Relaxed structures: CaSnO3/KNbO3 on K0.5Ag0.5NbO3(001)

Each layer is strained to the substrate's lattice, and an alloy is one ordered cell. In a superlattice, the layers' middles were held while the interfaces relaxed.

Bulk CaSnO3, strained in its (001) plane, started from a⁻a⁻c⁺ tilts (CaSnO3), relaxed in r2SCAN:
{"group": "Pnma", "cell": {"a": 5.603, "b": 7.891, "c": 5.603}, "sites": [["Ca", "4c", 0.0482, 0.75, 0.4888], ["O", "4c", 0.0373, 0.25, 0.1026], ["O", "8d", 0.2014, 0.0537, 0.6997], ["Sn", "4a", 0, 0, 0]]}

Bulk CaSnO3, strained in its (001) plane, started from a⁻a⁻c⁻ tilts (CaSnO3), relaxed in r2SCAN:
{"group": "C2/c", "cell": {"a": 9.711, "b": 5.603, "c": 5.603, "beta": 125.22}, "sites": [["Ca", "4e", 0, 0.2286, 0.75], ["O", "4e", 0, 0.3589, 0.25], ["O", "8f", 0.188, 0.0003, 0.1877], ["Sn", "4d", 0.25, 0.25, 0.5]]}

A superlattice of the two layers (11 Ca, 13 K, 13 Nb, 72 O and 11 Sn atoms), relaxed in r2SCAN:
120
Lattice="5.603 0 0 0 5.603 0 0 0 47.7615" pbc="T T T"
Sn 0.003 5.582 0.013
O 4.008 1.265 0.337
O 4.362 4.001 0.349
Ca 5.568 2.561 1.946
Ca 2.829 5.359 1.944
O 0.511 0.177 2
O 2.331 2.945 1.976
O 3.901 1.107 3.531
O 4.497 3.911 3.526
Sn 5.587 0 3.961
Sn 2.814 2.799 3.962
O 1.115 1.675 4.363
O 1.685 4.474 4.355
Ca 2.732 0.268 5.915
O 3.382 2.587 5.925
Ca 0.068 3.07 5.919
O 5.022 5.387 5.925
O 1.119 1.673 7.468
O 1.682 4.475 7.468
Sn 0 0 7.891
Sn 2.801 2.801 7.891
O 3.921 1.128 8.315
O 4.484 3.93 8.315
O 0.575 0.209 9.864
Ca 5.54 2.531 9.864
O 2.227 3.011 9.864
Ca 2.864 5.333 9.864
O 3.921 1.128 11.414
O 4.484 3.93 11.414
Sn 0 0 11.837
Sn 2.801 2.801 11.837
O 1.119 1.673 12.261
O 1.682 4.475 12.261
Ca 2.739 0.27 13.81
O 3.376 2.592 13.81
Ca 0.063 3.072 13.81
O 5.028 5.394 13.81
O 1.119 1.669 15.338
O 1.676 4.476 15.364
Sn 5.594 0.01 15.778
Sn 2.798 2.798 15.776
O 3.905 1.121 16.2
O 4.475 3.937 16.231
O 0.549 0.225 17.745
O 2.232 2.986 17.735
Ca 5.526 2.567 17.81
Ca 2.84 5.327 17.755
O 3.917 1.157 19.318
O 4.41 3.956 19.424
Sn 5.593 0.014 19.71
Sn 2.735 2.772 19.72
O 1.542 4.377 20.03
O 1.016 1.726 20.097
K 2.777 0.11 21.734
Ca 0.007 3.087 21.663
O 3.179 2.785 21.773
O 5.36 5.485 21.798
O 1.316 1.475 23.55
O 1.41 4.183 23.568
Nb 5.584 0.124 23.711
Nb 2.838 2.909 23.704
O 4.139 1.331 23.839
O 4.27 4.128 23.836
O 0.093 0.008 25.717
K 0.014 2.808 25.739
O 2.737 2.807 25.716
K 2.805 5.601 25.737
O 1.404 1.434 27.748
O 4.22 1.441 27.694
Nb 2.805 2.715 27.717
O 1.415 4.236 27.748
O 4.202 4.243 27.692
Nb 0.013 5.517 27.721
O 5.595 0.01 29.721
K 0.002 2.785 29.73
O 2.819 2.812 29.722
K 2.807 5.586 29.731
Nb 0 0 31.724
O 1.4 1.401 31.724
O 4.202 1.4 31.725
Nb 2.801 2.801 31.724
O 1.401 4.203 31.724
O 4.203 4.202 31.725
O 0.001 0 33.729
K 2.801 0 33.729
K 0 2.801 33.729
O 2.8 2.802 33.729
Nb 0 0 35.734
O 1.4 1.401 35.735
O 4.202 1.4 35.733
Nb 2.801 2.801 35.734
O 1.401 4.203 35.735
O 4.203 4.202 35.733
K 2.802 0 37.738
O 5.602 0 37.738
K 0 2.802 37.738
O 2.803 2.801 37.738
O 1.394 1.444 39.734
O 4.207 1.445 39.749
Nb 2.801 2.723 39.724
O 1.412 4.241 39.734
O 4.191 4.241 39.749
Nb 0.002 5.522 39.763
O 0.022 0.009 41.737
K 2.799 0.013 41.741
K 0.001 2.809 41.742
O 2.776 2.812 41.75
O 4.193 1.388 43.698
Nb 2.807 2.902 43.714
O 4.208 4.183 43.699
Nb 5.593 0.103 43.783
O 1.407 1.387 43.782
O 1.401 4.182 43.783
K 2.797 0.058 45.715
K 5.597 2.864 45.721
O 5.486 5.598 45.718
O 2.928 2.796 45.776
O 1.229 1.63 47.644
O 1.651 4.397 47.649
Nb 2.738 2.792 47.734
